Relaxed surfaces of Ag2Si2O5 (I4/mcm)

Miller indices refer to the conventional cell with roughly a = 15.0 Å, c = 5.2 Å. A slab's termination, or an adsorbate's site, needn't be the most stable one. Unless it was free, the lattice is the bulk crystal's, which may come from another functional.

A (110) slab (8 Ag, 20 O and 8 Si atoms), relaxed in r2SCAN:
36
Lattice="5.2945 0 0 2.6472 10.5094 0 0 0 23.6608" pbc="T T F"
Ag 4.75 2.007 7.341
Ag 4.742 8.494 7.34
O 2.61 2.669 7.741
O 2.601 7.836 7.74
O 2.739 5.252 8.416
Ag 2.463 0.659 8.587
Ag 7.753 9.845 8.591
Si 2.665 3.728 8.978
Si 2.65 6.776 8.977
O 5.479 1.299 9.37
O 5.467 9.204 9.369
O 3.993 3.457 9.882
O 1.343 3.594 9.911
O 6.61 6.897 9.893
O 3.965 7.061 9.897
Si 5.357 2.652 10.247
Si 5.343 7.851 10.246
O 5.353 2.299 11.816
O 5.354 8.202 11.815
Si 5.176 2.66 13.373
Si 5.527 7.839 13.372
O 3.785 3.48 13.576
O 6.915 7.017 13.577
O 4.272 6.909 13.845
O 1.134 3.591 13.851
O 5.101 1.312 14.258
O 5.602 9.187 14.258
Si 2.566 3.73 14.622
Si 2.843 6.769 14.621
Ag 2.706 0.657 15.012
Ag 2.701 9.842 15.012
O 2.706 5.249 15.188
O 2.619 2.66 15.851
O 2.791 7.839 15.85
Ag 5.755 2.032 16.298
Ag 4.948 8.467 16.298

A (211) slab (24 Ag, 60 O and 24 Si atoms), relaxed in r2SCAN with the first 44 atoms held:
108
Lattice="10.8377 0 0 -1.9399 13.029 0 0 0 27.5433" pbc="T T F"
O 2.463 5.643 11.341
O 1.817 9.926 11.385
O -0.567 11.076 11.49
Ag 8.175 0.714 11.66
Ag 1.369 2.321 11.742
O 8.172 4.988 11.912
O 5.788 6.138 12.017
O 5.141 10.421 12.061
Si 0.607 10.387 12.362
Ag -0.688 4.801 12.666
Ag 7.529 3.238 12.993
Si 2.339 5.694 12.957
O 6.879 12.184 13.003
O 1.947 0.762 13.065
O 0.037 9.085 13.138
Ag 8.857 12.96 13.053
O 1.817 7.16 13.412
Si 5.704 11.146 13.397
O 1.301 4.563 13.462
O 1.17 11.443 13.456
O 3.802 5.438 13.602
Si 5.266 6.13 13.552
O 4.449 0.632 13.941
Si 1.045 12.968 13.992
O 6.951 1.507 14.081
O 5.141 7.655 14.087
Si 0.607 7.952 14.146
O 4.495 11.938 14.131
O 6.275 10.014 14.405
O 6.304 5.307 14.479
Ag 8.292 6.139 14.491
O -0.567 6.914 14.54
Si 5.912 0.375 14.586
Ag 0.722 2.831 14.55
Ag 8.939 1.268 14.877
Si 5.704 8.711 15.182
O 1.17 8.678 15.482
O 0.523 12.96 15.527
O 0.079 1.081 15.632
Ag 6.882 3.748 15.802
Ag 0.076 5.356 15.883
O 6.879 8.023 16.053
O 5.788 0.426 16.202
O 4.495 9.173 16.158
O 0.276 8.03 7.609
O 2.825 1.78 7.874
Ag 1.22 12.739 8.078
O 7.923 2.617 8.648
Si 1.333 7.489 8.566
Ag -0.605 10.015 8.635
O 5.253 2.515 8.793
O 1.411 10.792 8.827
Ag 0.835 1.397 8.921
O 1.48 5.959 8.918
O 8.294 9.202 8.938
Ag 8.281 0.502 8.967
Si 3.652 2.455 9.119
O 3.142 4.012 9.321
O 2.378 8.389 9.367
Si 6.604 2.919 9.614
Ag 9.698 3.239 9.558
Si 7.279 8.352 9.699
Si 2.335 9.978 9.845
O 3.843 10.556 9.777
O 6.318 11.544 9.848
O 6.473 4.538 9.922
Si 1.96 4.839 10.022
O 5.864 8.928 10.09
O 7.537 6.883 10.187
O 0.66 3.926 10.376
O 3.339 1.654 10.486
Si 5.301 10.453 10.45
Ag 8.403 11.5 10.504
Ag 0.396 12.854 10.712
O 6.776 2.119 10.986
Si 6.966 5.579 11.049
Si 1.285 0.491 16.495
O 1.476 3.95 16.558
Ag 5.915 6.244 16.832
Ag 8.746 7.598 17.04
O 4.912 4.416 17.057
Si 1.01 8.645 17.093
O 7.591 2.143 17.168
O -1.226 12.215 17.357
Si 6.292 1.231 17.522
O 0.448 10.17 17.454
O 1.778 1.531 17.621
O -0.007 7.554 17.696
Si 3.976 9.12 17.698
O 2.469 8.542 17.766
Si -0.968 10.747 17.845
Si 1.647 3.151 17.929
Ag 9.39 2.83 17.985
O 5.109 2.057 18.222
O 3.933 10.709 18.176
Si 4.599 3.614 18.424
O 6.771 0.11 18.625
Ag 7.417 4.673 18.623
Ag -0.03 5.568 18.576
O 8.855 9.896 18.605
O 4.9 8.306 18.717
O 2.998 3.554 18.751
O 0.328 3.453 18.896
Ag 6.917 9.083 18.908
Si 4.978 11.609 18.977
Ag 5.091 6.359 19.465
O 5.427 4.289 19.67
O 6.035 11.069 19.934

A (321) slab (32 Ag, 80 O and 32 Si atoms), relaxed in r2SCAN with the first 72 atoms held:
144
Lattice="10.8377 0 0 -3.2331 16.5889 0 0 0 29.338" pbc="T T F"
Si 1.901 6.768 11.468
Ag -0.688 9.431 11.495
O 5.657 14.994 11.534
O 8.172 8.668 11.641
O 3.756 1.919 11.664
O 6.304 11.214 12.098
O 7.081 2.567 12.195
O 3.802 10.332 12.181
Ag 0.076 12.614 12.221
Si 6.997 7.761 12.282
O 2.463 8.063 12.264
O 9.465 1.427 12.38
Si 2.339 9.674 12.402
O 1.33 5.7 12.545
O 5.788 8.711 12.795
Si 5.266 10.245 12.869
Ag 8.292 11.182 12.928
Ag -0.571 15.391 12.881
Ag 0.605 1.435 13.157
Si 3.632 2.372 13.216
Ag 6.235 13.814 13.204
O 3.11 3.905 13.291
O 7.568 6.916 13.54
Si 6.559 2.942 13.683
O -0.567 11.189 13.705
O 6.435 4.553 13.821
Si 1.901 4.855 13.804
Ag 8.822 0.003 13.864
O 5.096 2.284 13.905
O 1.817 10.05 13.89
O 2.594 1.402 13.988
O 0.726 3.948 14.445
O 5.141 10.698 14.421
Ag 9.586 3.185 14.59
Si 6.997 5.849 14.617
O 0.007 14.212 14.552
Si 0.607 10.74 14.721
Ag -1.981 13.404 14.748
O 7.597 2.377 14.786
O 2.463 5.891 14.917
O 6.879 12.641 14.893
O 5.788 6.539 15.448
O 2.509 14.304 15.433
O 5.011 15.187 15.35
Si 5.704 11.733 15.534
O 1.17 12.036 15.517
Ag -1.217 16.586 15.474
O 8.172 5.399 15.633
Si 1.045 13.646 15.655
O 0.037 9.673 15.798
O 4.495 12.684 16.047
Ag 1.369 2.775 16.134
Si 3.973 14.217 16.122
Ag 6.999 15.154 16.181
Ag -0.688 5.407 16.41
Ag 8.175 1.198 16.457
Si 2.339 6.344 16.469
O 1.817 7.877 16.543
O 6.275 10.888 16.793
Si 5.266 6.915 16.936
O -1.861 15.162 16.958
Ag 7.529 3.975 17.117
O 5.141 8.525 17.074
Si 0.607 8.828 17.056
O 0.523 14.022 17.143
O 1.301 5.375 17.24
O 3.802 6.257 17.158
O -0.567 7.921 17.697
O 3.848 14.67 17.674
O 1.947 1.595 17.804
Ag 8.292 7.157 17.843
Si 5.704 9.821 17.87
O 1.423 3.57 7.958
O 2.694 6.329 8.108
Ag 0.901 5.599 8.624
Ag 7.252 14.218 8.695
Si 2.673 3.129 8.751
O 9.787 4.959 8.799
O 5.18 6.398 8.907
O 7.589 7.579 8.913
O 5.554 15.392 8.894
O 2.832 1.646 9.25
O 3.833 4.13 9.153
Si 3.719 5.813 9.223
O 1.025 13.83 9.218
Si 8.638 4.253 9.525
O 7.222 4.931 9.523
Si 6.632 6.504 9.599
Ag -1.128 13.44 9.647
Ag -1.23 7.442 9.655
Ag 7.681 9.802 9.719
Ag 1.379 11.871 9.972
O 1.194 16.384 10.106
O 3.309 14.804 10.225
O 8.813 2.889 10.272
O 0.771 7.064 10.337
Si 1.691 14.827 10.336
Si 4.759 15.539 10.273
O 7.673 0.544 10.588
Si 3.266 0.787 10.601
Ag 7.401 12.435 10.635
O 3.203 6.102 10.728
O 1.979 0.028 11.196
O 6.415 6.725 11.184
Ag 7.773 15.455 11.175
O 1.312 10.198 11.257
Si 8.252 1.795 11.394
O 1.215 14.362 11.81
O 6.39 2.227 17.528
Si -0.648 14.794 17.944
O 6.293 6.391 18.081
O 5.626 16.561 18.142
Ag -0.168 1.134 18.163
O 1.19 9.864 18.154
O 4.402 10.487 18.61
Ag 0.203 4.154 18.703
Si 4.339 15.802 18.737
O -0.069 16.045 18.75
Si 5.913 1.762 19.002
O 6.833 9.525 19.001
Si 2.845 1.05 19.065
O 4.296 1.785 19.113
O -1.208 13.699 19.066
O 6.411 0.205 19.232
Ag 6.225 4.717 19.366
Ag -0.076 6.787 19.619
Ag 8.733 3.149 19.691
Ag 8.834 9.147 19.684
Si 0.973 10.085 19.739
O 0.383 11.658 19.815
Si -1.034 12.336 19.813
O 6.579 2.759 20.12
Si 3.886 10.775 20.115
O 4.773 14.943 20.088
O 3.772 12.459 20.185
O 2.051 1.197 20.444
O 0.016 9.01 20.425
O 2.424 10.191 20.431
O -2.182 11.63 20.539
Ag 0.352 2.371 20.643
Si 4.931 13.46 20.587
Ag 6.704 10.99 20.714
O 4.91 10.26 21.23
O 6.181 13.019 21.38

A (100) slab (24 Ag, 60 O and 24 Si atoms), relaxed in r2SCAN:
108
Lattice="5.2945 0 0 0 14.8625 0 0 0 38.3405" pbc="T T F"
O 0.916 6.934 7.755
O 1.934 8.004 7.755
Si 0.234 6.786 9.276
Si 2.616 8.153 9.276
O 4.072 7.469 9.406
O 0.003 5.226 9.592
O 2.846 9.713 9.592
Ag 0.721 1.135 9.909
Ag 2.129 13.8 9.935
O 1.426 7.468 10.175
O 4.785 2.776 10.482
O 3.355 12.159 10.5
Si 4.901 4.327 10.893
Si 3.245 10.604 10.899
Ag 3.253 1.238 11.186
Ag 4.891 13.71 11.199
O 4.712 10.146 11.444
O 3.438 4.784 11.451
O 0.779 4.654 11.987
O 2.076 10.26 11.994
Si 2.287 4.376 12.533
Si 0.568 10.563 12.524
Ag 0.691 1.187 12.598
Ag 2.18 13.771 12.631
O 0.55 12.153 12.83
O 2.319 2.791 12.864
O 2.623 5.217 13.877
O 0.21 9.753 13.884
Ag 3.681 1.769 14.018
O 3.952 7.556 14.043
Ag 4.485 13.131 14.024
O 1.3 7.417 14.069
Si 2.662 6.691 14.547
Si 0.025 8.288 14.549
O 0.081 0.78 14.733
O 2.799 14.093 14.777
O 2.72 6.571 16.161
O 0.016 8.414 16.163
Si 0.124 0.798 16.343
Si 2.777 14.151 16.384
O 1.515 0.175 16.887
O 5.291 2.342 16.859
O 4.164 14.805 16.939
O 2.651 12.639 16.977
Ag 5.212 6.504 17.163
Ag 2.572 8.472 17.175
Ag 2.503 5.614 18.082
Ag 5.173 9.337 18.104
O 5.112 4.67 18.22
Si 5.06 3.053 18.296
O 2.479 10.289 18.267
Si 2.44 11.903 18.4
O 3.593 2.595 18.82
O 0.99 12.354 18.978
O 0.949 2.559 19.296
O 3.639 12.36 19.397
Si 2.407 3.018 19.848
O 2.441 4.63 20.03
Si 5.082 11.878 19.964
O 5.118 10.26 20.076
Ag 5.083 5.566 20.222
Ag 2.456 9.33 20.229
Ag 2.406 6.459 21.137
O 2.662 2.251 21.238
Ag 5.058 8.412 21.151
O 0.002 12.578 21.403
O 1.559 14.717 21.511
O 4.211 0.121 21.561
Si 2.798 0.806 21.959
Si 0.171 14.065 22.041
O 4.99 6.491 22.173
O 2.305 8.379 22.155
O 2.752 1.085 23.539
O 0.192 13.893 23.645
Si 5.002 6.655 23.788
Si 2.358 8.254 23.771
O 3.752 7.58 24.239
O 1.1 7.349 24.264
Ag 1.214 2.071 24.459
O 4.829 5.233 24.529
O 2.304 9.708 24.481
Ag 3.943 12.791 24.5
Ag 3.959 0.637 25.276
O 4.873 2.788 25.46
Ag 1.4 14.273 25.52
O 2.348 12.075 25.647
Si 4.671 4.335 25.867
Si 2.446 10.48 25.901
O 3.174 4.466 26.488
O 3.903 10.173 26.56
O 0.549 4.77 26.917
O 1.246 9.995 26.88
Ag 4.388 13.668 27.278
Ag 0.097 1.417 27.449
Si 1.954 4.22 27.546
Si 5.139 10.424 27.589
Ag 2.759 0.84 27.753
O 1.777 2.695 28.009
Ag 1.83 13.078 27.987
O 5.25 11.938 28.123
O 3.715 7.231 28.16
O 1.079 7.368 28.808
O 2.309 5.095 28.872
O 4.894 9.479 28.885
Si 2.494 6.672 29.087
Si 4.887 7.887 29.086
O 2.981 7.155 30.607
O 4.445 7.354 30.602
